Relaxed structures from a DFT study of TaN (P-6m2); WC-type structure, under a constant hydrostatic pressure of 8 GPa, in tension along [2-1-10]

They can include metastable forms, forms that only their symmetry keeps from distorting, and reference structures, such as a clean host or a free molecule. Many lattices were held, and may come from another functional.

The crystal (TaN), relaxed in r2SCAN with its tensile strain held at 1% and its other strains free, under a hydrostatic pressure of 8 GPa:
{"group": "Amm2", "cell": {"a": 2.863, "b": 2.943, "c": 5.032}, "sites": [["N", "2b", 0.5, 0, 0.6665], ["Ta", "2a", 0, 0, 0.0002]]}

The crystal (TaN), relaxed in r2SCAN with its tensile strain held at 2.5% and its other strains free, under a hydrostatic pressure of 8 GPa:
{"group": "Amm2", "cell": {"a": 2.857, "b": 2.987, "c": 5.011}, "sites": [["N", "2b", 0.5, 0, 0.3338], ["Ta", "2a", 0, 0, 0.9996]]}

The crystal (TaN), relaxed in r2SCAN with its tensile strain held at 5% and its other strains free, under a hydrostatic pressure of 8 GPa:
{"group": "Amm2", "cell": {"a": 2.848, "b": 3.06, "c": 4.981}, "sites": [["N", "2b", 0.5, 0, 0.6659], ["Ta", "2a", 0, 0, 0.0008]]}

The crystal (TaN), relaxed in r2SCAN with its tensile strain held at 7.5% and its other strains free, under a hydrostatic pressure of 8 GPa:
{"group": "Amm2", "cell": {"a": 2.84, "b": 3.132, "c": 4.945}, "sites": [["N", "2b", 0.5, 0, 0.6653], ["Ta", "2a", 0, 0, 0.0014]]}

The crystal (TaN), relaxed in r2SCAN with its tensile strain held at 10% and its other strains free, under a hydrostatic pressure of 8 GPa:
{"group": "Amm2", "cell": {"a": 2.831, "b": 3.205, "c": 4.909}, "sites": [["N", "2b", 0.5, 0, 0.6647], ["Ta", "2a", 0, 0, 0.002]]}

The crystal (TaN), relaxed in r2SCAN with its tensile strain held at 12.5% and its other strains free, under a hydrostatic pressure of 8 GPa:
{"group": "Amm2", "cell": {"a": 2.824, "b": 3.278, "c": 4.879}, "sites": [["N", "2b", 0.5, 0, 0.6643], ["Ta", "2a", 0, 0, 0.0024]]}

The crystal (TaN), relaxed in r2SCAN with its tensile strain held at 15% and its other strains free, under a hydrostatic pressure of 8 GPa:
{"group": "Amm2", "cell": {"a": 2.817, "b": 3.351, "c": 4.835}, "sites": [["N", "2b", 0.5, 0, 0.6635], ["Ta", "2a", 0, 0, 0.0032]]}

The crystal (TaN), relaxed in r2SCAN with its tensile strain held at 17.5% and its other strains free, under a hydrostatic pressure of 8 GPa:
{"group": "Amm2", "cell": {"a": 2.81, "b": 3.424, "c": 4.798}, "sites": [["N", "2b", 0.5, 0, 0.3374], ["Ta", "2a", 0, 0, 0.996]]}

The crystal (TaN), relaxed in r2SCAN with its tensile strain held at 20% and its other strains free, under a hydrostatic pressure of 8 GPa:
{"group": "Amm2", "cell": {"a": 2.803, "b": 3.497, "c": 4.756}, "sites": [["N", "2b", 0.5, 0, 0.6617], ["Ta", "2a", 0, 0, 0.0049]]}

The crystal (TaN), relaxed in r2SCAN with its tensile strain held at 27.5% and its other strains free, under a hydrostatic pressure of 8 GPa:
{"group": "Amm2", "cell": {"a": 2.774, "b": 3.715, "c": 4.536}, "sites": [["N", "2b", 0.5, 0, 0.6527], ["Ta", "2a", 0, 0, 0.014]]}

The crystal (TaN), relaxed in r2SCAN with its tensile strain held at 26.25% and its other strains free, under a hydrostatic pressure of 8 GPa:
{"group": "Amm2", "cell": {"a": 2.782, "b": 3.679, "c": 4.604}, "sites": [["N", "2b", 0.5, 0, 0.6564], ["Ta", "2a", 0, 0, 0.0103]]}

The crystal (TaN), relaxed in r2SCAN with its tensile strain held at 25% and its other strains free, under a hydrostatic pressure of 8 GPa:
{"group": "Amm2", "cell": {"a": 2.786, "b": 3.642, "c": 4.634}, "sites": [["N", "2b", 0.5, 0, 0.6574], ["Ta", "2a", 0, 0, 0.0093]]}

The crystal (TaN), relaxed in r2SCAN with its tensile strain held at 22.5% and its other strains free, under a hydrostatic pressure of 8 GPa:
{"group": "Amm2", "cell": {"a": 2.795, "b": 3.57, "c": 4.697}, "sites": [["N", "2b", 0.5, 0, 0.6597], ["Ta", "2a", 0, 0, 0.0069]]}

The crystal (TaN), relaxed in PBEsol with its tensile strain held at 1% and its other strains free, under a hydrostatic pressure of 8 GPa:
{"group": "Amm2", "cell": {"a": 2.851, "b": 2.932, "c": 5.013}, "sites": [["N", "2b", 0.5, 0, 0.6664], ["Ta", "2a", 0, 0, 0.0003]]}

The crystal (TaN), relaxed in PBEsol with its tensile strain held at 2.5% and its other strains free, under a hydrostatic pressure of 8 GPa:
{"group": "Amm2", "cell": {"a": 2.844, "b": 2.976, "c": 4.991}, "sites": [["N", "2b", 0.5, 0, 0.666], ["Ta", "2a", 0, 0, 0.0006]]}

The crystal (TaN), relaxed in PBEsol with its tensile strain held at 5% and its other strains free, under a hydrostatic pressure of 8 GPa:
{"group": "Amm2", "cell": {"a": 2.834, "b": 3.048, "c": 4.957}, "sites": [["N", "2b", 0.5, 0, 0.6654], ["Ta", "2a", 0, 0, 0.0013]]}

The crystal (TaN), relaxed in PBEsol with its tensile strain held at 7.5% and its other strains free, under a hydrostatic pressure of 8 GPa:
{"group": "Amm2", "cell": {"a": 2.824, "b": 3.121, "c": 4.925}, "sites": [["N", "2b", 0.5, 0, 0.6646], ["Ta", "2a", 0, 0, 0.0021]]}

The crystal (TaN), relaxed in PBEsol with its tensile strain held at 10% and its other strains free, under a hydrostatic pressure of 8 GPa:
{"group": "Amm2", "cell": {"a": 2.815, "b": 3.193, "c": 4.887}, "sites": [["N", "2b", 0.5, 0, 0.3362], ["Ta", "2a", 0, 0, 0.9972]]}

The crystal (TaN), relaxed in PBEsol with its tensile strain held at 12.5% and its other strains free, under a hydrostatic pressure of 8 GPa:
{"group": "Amm2", "cell": {"a": 2.807, "b": 3.266, "c": 4.849}, "sites": [["N", "2b", 0.5, 0, 0.3369], ["Ta", "2a", 0, 0, 0.9964]]}

The crystal (TaN), relaxed in PBEsol with its tensile strain held at 15% and its other strains free, under a hydrostatic pressure of 8 GPa:
{"group": "Amm2", "cell": {"a": 2.799, "b": 3.339, "c": 4.807}, "sites": [["N", "2b", 0.5, 0, 0.6622], ["Ta", "2a", 0, 0, 0.0045]]}

The crystal (TaN), relaxed in PBEsol with its tensile strain held at 17.5% and its other strains free, under a hydrostatic pressure of 8 GPa:
{"group": "Amm2", "cell": {"a": 2.792, "b": 3.411, "c": 4.769}, "sites": [["N", "2b", 0.5, 0, 0.6612], ["Ta", "2a", 0, 0, 0.0054]]}

The crystal (TaN), relaxed in PBEsol with its tensile strain held at 20% and its other strains free, under a hydrostatic pressure of 8 GPa:
{"group": "Amm2", "cell": {"a": 2.784, "b": 3.484, "c": 4.721}, "sites": [["N", "2b", 0.5, 0, 0.66], ["Ta", "2a", 0, 0, 0.0067]]}

The crystal (TaN), relaxed in PBEsol with its tensile strain held at 25% and its other strains free, under a hydrostatic pressure of 8 GPa:
{"group": "Amm2", "cell": {"a": 2.765, "b": 3.629, "c": 4.598}, "sites": [["N", "2b", 0.5, 0, 0.3445], ["Ta", "2a", 0, 0, 0.9889]]}

The crystal (TaN), relaxed in PBEsol with its tensile strain held at 27.5% and its other strains free, under a hydrostatic pressure of 8 GPa:
{"group": "Amm2", "cell": {"a": 2.75, "b": 3.701, "c": 4.447}, "sites": [["N", "2b", 0.5, 0, 0.3529], ["Ta", "2a", 0, 0, 0.9804]]}

The crystal (TaN), relaxed in PBEsol with its tensile strain held at 22.5% and its other strains free, under a hydrostatic pressure of 8 GPa:
{"group": "Amm2", "cell": {"a": 2.774, "b": 3.556, "c": 4.66}, "sites": [["N", "2b", 0.5, 0, 0.6577], ["Ta", "2a", 0, 0, 0.009]]}

The crystal (TaN), relaxed in PBEsol with its tensile strain held at 26.25% and its other strains free, under a hydrostatic pressure of 8 GPa:
{"group": "Amm2", "cell": {"a": 2.756, "b": 3.665, "c": 4.536}, "sites": [["N", "2b", 0.5, 0, 0.3478], ["Ta", "2a", 0, 0, 0.9856]]}

The crystal (TaN), relaxed in PBEsol with its tensile strain held at 23.74% and its other strains free, under a hydrostatic pressure of 8 GPa:
{"group": "Amm2", "cell": {"a": 2.77, "b": 3.592, "c": 4.628}, "sites": [["N", "2b", 0.5, 0, 0.6566], ["Ta", "2a", 0, 0, 0.0101]]}

The crystal (TaN), relaxed in RPBE with its tensile strain held at 1% and its other strains free, under a hydrostatic pressure of 8 GPa:
{"group": "Amm2", "cell": {"a": 2.889, "b": 2.969, "c": 5.076}, "sites": [["N", "2b", 0.5, 0, 0.6665], ["Ta", "2a", 0, 0, 0.0002]]}

The crystal (TaN), relaxed in RPBE with its tensile strain held at 2.5% and its other strains free, under a hydrostatic pressure of 8 GPa:
{"group": "Amm2", "cell": {"a": 2.883, "b": 3.013, "c": 5.055}, "sites": [["N", "2b", 0.5, 0, 0.6662], ["Ta", "2a", 0, 0, 0.0004]]}

The crystal (TaN), relaxed in RPBE with its tensile strain held at 5% and its other strains free, under a hydrostatic pressure of 8 GPa:
{"group": "Amm2", "cell": {"a": 2.874, "b": 3.086, "c": 5.021}, "sites": [["N", "2b", 0.5, 0, 0.6658], ["Ta", "2a", 0, 0, 0.0009]]}

The crystal (TaN), relaxed in RPBE with its tensile strain held at 7.5% and its other strains free, under a hydrostatic pressure of 8 GPa:
{"group": "Amm2", "cell": {"a": 2.865, "b": 3.16, "c": 4.987}, "sites": [["N", "2b", 0.5, 0, 0.6652], ["Ta", "2a", 0, 0, 0.0014]]}

The crystal (TaN), relaxed in RPBE with its tensile strain held at 10% and its other strains free, under a hydrostatic pressure of 8 GPa:
{"group": "Amm2", "cell": {"a": 2.857, "b": 3.233, "c": 4.952}, "sites": [["N", "2b", 0.5, 0, 0.6646], ["Ta", "2a", 0, 0, 0.002]]}

The crystal (TaN), relaxed in RPBE with its tensile strain held at 12.5% and its other strains free, under a hydrostatic pressure of 8 GPa:
{"group": "Amm2", "cell": {"a": 2.85, "b": 3.307, "c": 4.919}, "sites": [["N", "2b", 0.5, 0, 0.6642], ["Ta", "2a", 0, 0, 0.0025]]}

The crystal (TaN), relaxed in RPBE with its tensile strain held at 15% and its other strains free, under a hydrostatic pressure of 8 GPa:
{"group": "Amm2", "cell": {"a": 2.843, "b": 3.38, "c": 4.876}, "sites": [["N", "2b", 0.5, 0, 0.6634], ["Ta", "2a", 0, 0, 0.0032]]}

The crystal (TaN), relaxed in RPBE with its tensile strain held at 17.5% and its other strains free, under a hydrostatic pressure of 8 GPa:
{"group": "Amm2", "cell": {"a": 2.836, "b": 3.454, "c": 4.84}, "sites": [["N", "2b", 0.5, 0, 0.3374], ["Ta", "2a", 0, 0, 0.996]]}

The crystal (TaN), relaxed in RPBE with its tensile strain held at 20% and its other strains free, under a hydrostatic pressure of 8 GPa:
{"group": "Amm2", "cell": {"a": 2.829, "b": 3.527, "c": 4.797}, "sites": [["N", "2b", 0.5, 0, 0.3382], ["Ta", "2a", 0, 0, 0.9951]]}

The crystal (TaN), relaxed in RPBE with its tensile strain held at 27.5% and its other strains free, under a hydrostatic pressure of 8 GPa:
{"group": "Amm2", "cell": {"a": 2.802, "b": 3.748, "c": 4.592}, "sites": [["N", "2b", 0.5, 0, 0.6538], ["Ta", "2a", 0, 0, 0.0128]]}

The crystal (TaN), relaxed in RPBE with its tensile strain held at 26.25% and its other strains free, under a hydrostatic pressure of 8 GPa:
{"group": "Amm2", "cell": {"a": 2.808, "b": 3.711, "c": 4.65}, "sites": [["N", "2b", 0.5, 0, 0.6568], ["Ta", "2a", 0, 0, 0.0099]]}

The crystal (TaN), relaxed in RPBE with its tensile strain held at 25% and its other strains free, under a hydrostatic pressure of 8 GPa:
{"group": "Amm2", "cell": {"a": 2.811, "b": 3.674, "c": 4.679}, "sites": [["N", "2b", 0.5, 0, 0.6576], ["Ta", "2a", 0, 0, 0.0091]]}

The crystal (TaN), relaxed in RPBE with its tensile strain held at 22.5% and its other strains free, under a hydrostatic pressure of 8 GPa:
{"group": "Amm2", "cell": {"a": 2.821, "b": 3.601, "c": 4.741}, "sites": [["N", "2b", 0.5, 0, 0.3402], ["Ta", "2a", 0, 0, 0.9932]]}
